Relaxed structures: F-43m BN(110) on Pbca HfO2(010)

6 cells of BN(110) on 2 of HfO2(010), with [1-10] along [100]; the film is strained by −1.4% and −3.7% in the plane and +0.9% along its normal. The learned potential PET-MAD placed the film on the substrate, for up to three pairs of terminations. DFT then relaxed up to 6 Å on each side of the interface, with the rest of the substrate held and the rest of the film rigid, and the same atoms of each slab alone.

The interface (66 B, 32 Hf, 66 N and 64 O atoms), relaxed in r2SCAN+rVV10:
228
Lattice="5.037 0 0 0 10.4276 0 0 0 48" pbc="T T F"
O 2.057 3.417 7.231
O 4.573 4.408 7.234
O 2.057 8.63 7.231
O 4.573 9.621 7.234
Hf 3.691 2.945 8.24
Hf 1.172 4.876 8.239
Hf 3.691 8.159 8.24
Hf 1.172 10.09 8.239
O 2.486 1.197 9.047
O 5.004 1.41 9.047
O 2.486 6.411 9.047
O 5.004 6.624 9.047
O 0.038 3.901 9.66
O 2.557 3.92 9.66
O 0.038 9.114 9.66
O 2.557 9.134 9.66
Hf 3.79 0.231 10.495
Hf 1.271 2.375 10.495
Hf 3.79 5.445 10.495
Hf 1.271 7.589 10.495
O 0.634 0.657 11.438
O 3.152 1.951 11.439
O 0.634 5.871 11.438
O 3.152 7.165 11.439
O 0.655 3.249 12.254
O 3.173 4.573 12.253
O 0.655 8.463 12.254
O 3.173 9.787 12.253
Hf 3.807 2.79 13.194
Hf 1.288 5.031 13.194
Hf 3.807 8.004 13.194
Hf 1.288 10.245 13.194
O 5.025 1.242 14.108
O 2.506 1.365 14.108
O 5.025 6.456 14.108
O 2.506 6.578 14.108
O 2.531 3.849 14.577
O 0.012 3.972 14.577
O 2.531 9.063 14.577
O 0.012 9.185 14.577
Hf 3.749 0.183 15.491
Hf 1.23 2.424 15.491
Hf 3.749 5.397 15.491
Hf 1.23 7.638 15.491
O 1.856 0.645 16.425
O 4.375 1.962 16.425
O 1.856 5.859 16.425
O 4.375 7.176 16.425
O 1.856 3.252 17.244
O 4.375 4.569 17.244
O 1.856 8.466 17.244
O 4.375 9.783 17.244
Hf 3.749 2.79 18.178
Hf 1.23 5.031 18.178
Hf 3.749 8.004 18.178
Hf 1.23 10.245 18.178
O 2.531 1.242 19.092
O 0.012 1.365 19.092
O 2.531 6.456 19.092
O 0.012 6.578 19.092
O 5.025 3.849 19.561
O 2.506 3.972 19.561
O 5.025 9.063 19.561
O 2.506 9.185 19.561
Hf 3.807 0.183 20.475
Hf 1.288 2.424 20.475
Hf 3.807 5.397 20.475
Hf 1.288 7.638 20.475
O 0.657 0.649 21.383
O 3.172 7.169 21.383
O 3.155 1.947 21.469
O 0.634 5.873 21.469
O 0.679 8.485 22.179
O 3.206 9.766 22.19
O 0.626 3.261 22.257
O 3.148 4.557 22.262
Hf 3.852 7.953 23.085
Hf 1.327 10.29 23.091
Hf 3.797 2.848 23.266
Hf 1.28 4.96 23.26
O 0.031 1.324 24.096
O 2.531 1.313 24.099
O 0.035 6.506 24.099
O 2.541 6.493 24.101
O 2.585 9.035 24.4
O 0.079 9.182 24.407
O 2.519 3.821 24.729
O 0.009 3.983 24.736
Hf 3.793 0.046 25.311
Hf 1.283 7.733 25.316
Hf 1.276 2.227 25.63
Hf 3.802 5.662 25.641
O 0.07 0.728 26.513
O 2.442 0.721 26.503
O 2.591 7.06 26.58
O 4.954 7.083 26.558
N 3.776 4.96 27.597
N 1.256 8.775 27.743
N 1.254 5.188 27.826
B 2.544 8.002 27.784
B 5.003 8.008 27.78
N 3.773 8.857 27.771
B 2.528 1.24 27.885
B 5.019 1.244 27.886
N 1.256 2.103 27.907
N 3.772 2.041 27.956
B 0.009 4.527 28.113
B 2.502 4.531 28.111
B 1.255 9.73 28.986
B 3.773 9.748 29.014
N 0.005 0.19 29.074
N 2.504 0.19 29.073
B 1.254 6.218 29.113
N 2.522 7.067 29.099
N 5.023 7.067 29.094
B 1.256 2.812 29.214
B 3.772 2.776 29.219
N 2.524 3.655 29.271
N 5.023 3.653 29.271
B 3.773 6.337 29.296
B 2.513 1.013 30.421
B 5.034 1.013 30.421
B 2.51 8.006 30.426
B 5.035 8.005 30.425
N 1.254 8.857 30.394
N 3.773 8.864 30.405
N 1.256 1.895 30.454
N 3.773 1.886 30.474
B 0.005 4.526 30.501
B 2.505 4.526 30.501
N 1.255 5.395 30.459
N 3.774 5.393 30.461
N 2.514 0.168 31.733
N 5.032 0.168 31.733
B 1.255 2.772 31.733
B 3.773 2.772 31.733
N 2.514 3.644 31.733
N 5.032 3.644 31.733
B 1.255 6.248 31.733
B 3.773 6.248 31.733
N 2.514 7.12 31.733
N 5.032 7.12 31.733
B 1.255 9.723 31.733
B 3.773 9.723 31.733
B 2.514 1.034 33.022
B 5.033 1.034 33.022
N 1.254 1.906 33.022
N 3.773 1.906 33.022
B 2.514 4.51 33.022
B 5.033 4.51 33.022
N 1.254 5.382 33.022
N 3.773 5.382 33.022
B 2.514 7.985 33.022
B 5.033 7.985 33.022
N 1.254 8.858 33.022
N 3.773 8.858 33.022
N 2.514 0.168 34.31
N 5.032 0.168 34.31
B 1.255 2.772 34.31
B 3.773 2.772 34.31
N 2.514 3.644 34.31
N 5.032 3.644 34.31
B 1.255 6.248 34.31
B 3.773 6.248 34.31
N 2.514 7.12 34.31
N 5.032 7.12 34.31
B 1.255 9.723 34.31
B 3.773 9.723 34.31
B 2.514 1.034 35.599
B 5.033 1.034 35.599
N 1.254 1.906 35.599
N 3.773 1.906 35.599
B 2.514 4.51 35.599
B 5.033 4.51 35.599
N 1.254 5.382 35.599
N 3.773 5.382 35.599
B 2.514 7.985 35.599
B 5.033 7.985 35.599
N 1.254 8.858 35.599
N 3.773 8.858 35.599
N 2.514 0.168 36.888
N 5.032 0.168 36.888
B 1.255 2.772 36.887
B 3.773 2.772 36.887
N 2.514 3.644 36.888
N 5.032 3.644 36.888
B 1.255 6.248 36.887
B 3.773 6.248 36.887
N 2.514 7.12 36.888
N 5.032 7.12 36.888
B 1.255 9.723 36.887
B 3.773 9.723 36.887
B 2.514 1.036 38.151
B 5.033 1.036 38.151
N 1.254 1.908 38.171
N 3.773 1.908 38.171
B 2.514 4.512 38.151
B 5.033 4.512 38.151
N 1.254 5.384 38.171
N 3.773 5.384 38.171
B 2.514 7.988 38.151
B 5.033 7.988 38.151
N 1.254 8.859 38.171
N 3.773 8.859 38.171
N 2.513 0.156 39.475
N 5.032 0.156 39.475
B 1.254 2.775 39.496
B 3.773 2.775 39.496
N 2.513 3.632 39.475
N 5.032 3.632 39.475
B 1.254 6.251 39.496
B 3.773 6.251 39.496
N 2.513 7.108 39.475
N 5.032 7.108 39.475
B 1.254 9.726 39.496
B 3.773 9.726 39.496
B 2.513 1.222 40.542
B 5.032 1.222 40.542
B 2.513 4.698 40.542
B 5.032 4.698 40.542
B 2.513 8.174 40.542
B 5.032 8.174 40.542
N 1.254 1.871 40.774
N 3.772 1.871 40.774
N 1.254 5.347 40.774
N 3.772 5.347 40.774
N 1.254 8.823 40.774
N 3.772 8.823 40.774

The strained slab of F-43m BN(110) alone (66 B and 66 N atoms), relaxed in r2SCAN+rVV10:
132
Lattice="5.037 0 0 0 10.4276 0 0 0 26.88" pbc="T T F"
N 1.262 1.818 6.973
N 3.78 1.818 6.973
N 1.262 5.293 6.973
N 3.781 5.293 6.973
N 1.262 8.769 6.973
N 3.78 8.769 6.973
B 0.003 1.158 7.198
B 2.521 1.159 7.198
B 0.003 4.633 7.198
B 2.521 4.635 7.199
B 0.002 8.11 7.199
B 2.521 8.11 7.198
B 1.261 2.724 8.243
B 3.78 2.725 8.243
B 1.261 6.2 8.242
B 3.78 6.201 8.243
B 1.262 9.676 8.243
B 3.779 9.676 8.243
N 0.002 0.104 8.271
N 2.521 0.105 8.272
N 0.002 3.58 8.272
N 2.521 3.58 8.272
N 0.002 7.056 8.272
N 2.52 7.056 8.271
B 0.002 0.982 9.591
B 2.521 0.983 9.591
N 1.261 1.853 9.578
N 3.78 1.852 9.578
B 0.002 4.459 9.591
B 2.521 4.459 9.591
N 1.261 5.329 9.578
N 3.78 5.329 9.578
B 0.002 7.934 9.591
B 2.521 7.934 9.591
N 1.261 8.805 9.578
N 3.78 8.804 9.578
N 0.002 0.111 10.864
N 2.52 0.111 10.864
B 1.262 2.714 10.864
B 3.78 2.714 10.864
N 0.002 3.587 10.864
N 2.52 3.587 10.864
B 1.262 6.19 10.864
B 3.78 6.19 10.864
N 0.002 7.062 10.864
N 2.52 7.062 10.864
B 1.262 9.666 10.864
B 3.78 9.666 10.864
B 0.002 0.976 12.152
B 2.521 0.976 12.152
N 1.261 1.849 12.153
N 3.78 1.849 12.153
B 0.002 4.452 12.152
B 2.521 4.452 12.152
N 1.261 5.325 12.153
N 3.78 5.325 12.153
B 0.002 7.928 12.152
B 2.521 7.928 12.152
N 1.261 8.8 12.153
N 3.78 8.8 12.153
N 0.002 0.111 13.441
N 2.52 0.111 13.441
B 1.262 2.714 13.441
B 3.78 2.714 13.441
N 0.002 3.587 13.441
N 2.52 3.587 13.441
B 1.262 6.19 13.441
B 3.78 6.19 13.441
N 0.002 7.062 13.441
N 2.52 7.062 13.441
B 1.262 9.666 13.441
B 3.78 9.666 13.441
B 0.002 0.976 14.729
B 2.521 0.976 14.729
N 1.261 1.849 14.73
N 3.78 1.849 14.73
B 0.002 4.452 14.729
B 2.521 4.452 14.729
N 1.261 5.325 14.73
N 3.78 5.325 14.73
B 0.002 7.928 14.729
B 2.521 7.928 14.729
N 1.261 8.8 14.73
N 3.78 8.8 14.73
N 0.002 0.111 16.018
N 2.52 0.111 16.018
B 1.262 2.714 16.018
B 3.78 2.714 16.018
N 0.002 3.587 16.018
N 2.52 3.587 16.018
B 1.262 6.19 16.018
B 3.78 6.19 16.018
N 0.002 7.062 16.018
N 2.52 7.062 16.018
B 1.262 9.666 16.018
B 3.78 9.666 16.018
B 0.002 0.978 17.282
B 2.521 0.978 17.282
N 1.261 1.85 17.302
N 3.779 1.85 17.302
B 0.002 4.454 17.282
B 2.521 4.454 17.282
N 1.261 5.326 17.302
N 3.779 5.326 17.302
B 0.002 7.93 17.282
B 2.521 7.93 17.282
N 1.261 8.802 17.302
N 3.779 8.802 17.302
N 0.001 0.099 18.606
N 2.52 0.099 18.606
B 1.261 2.717 18.627
B 3.78 2.717 18.627
N 0.001 3.574 18.606
N 2.52 3.574 18.606
B 1.261 6.193 18.627
B 3.78 6.193 18.627
N 0.001 7.05 18.606
N 2.52 7.05 18.606
B 1.261 9.669 18.627
B 3.78 9.669 18.627
B 0.001 1.164 19.672
B 2.52 1.164 19.672
B 0.001 4.64 19.672
B 2.52 4.64 19.672
B 0.001 8.116 19.672
B 2.52 8.116 19.672
N 1.261 1.814 19.905
N 3.779 1.814 19.905
N 1.261 5.29 19.905
N 3.779 5.29 19.905
N 1.261 8.766 19.905
N 3.779 8.766 19.905
